Relaxed surfaces of Sr3Fe2O5F2 (I4/mmm)

Miller indices refer to the conventional cell with roughly a = 3.9 Å, c = 21.2 Å. A slab's termination, or an adsorbate's site, needn't be the most stable one. Unless it was free, the lattice is the bulk crystal's, which may come from another functional.

A (001) slab (4 F, 4 Fe, 10 O and 6 Sr atoms), relaxed in r2SCAN with the first 4 atoms held:
24
Lattice="5.4653 0 0 0 5.4653 0 0 0 24.4326" pbc="T T F"
O 0 0 12.216
Sr 2.733 0 12.216
Sr 0 2.733 12.216
O 2.733 2.733 12.216
F 0 0 7.794
F 2.733 2.733 7.794
Sr 2.733 0 8.476
Sr 0 2.733 8.476
O 1.366 1.366 10.05
O 4.099 1.366 10.05
O 1.366 4.099 10.05
O 4.099 4.099 10.05
Fe 0 0 10.323
Fe 2.733 2.733 10.323
Fe 0 0 14.11
Fe 2.733 2.733 14.11
O 1.366 1.366 14.383
O 4.099 1.366 14.383
O 1.366 4.099 14.383
O 4.099 4.099 14.383
Sr 2.733 0 15.956
Sr 0 2.733 15.956
F 0 0 16.639
F 2.733 2.733 16.639
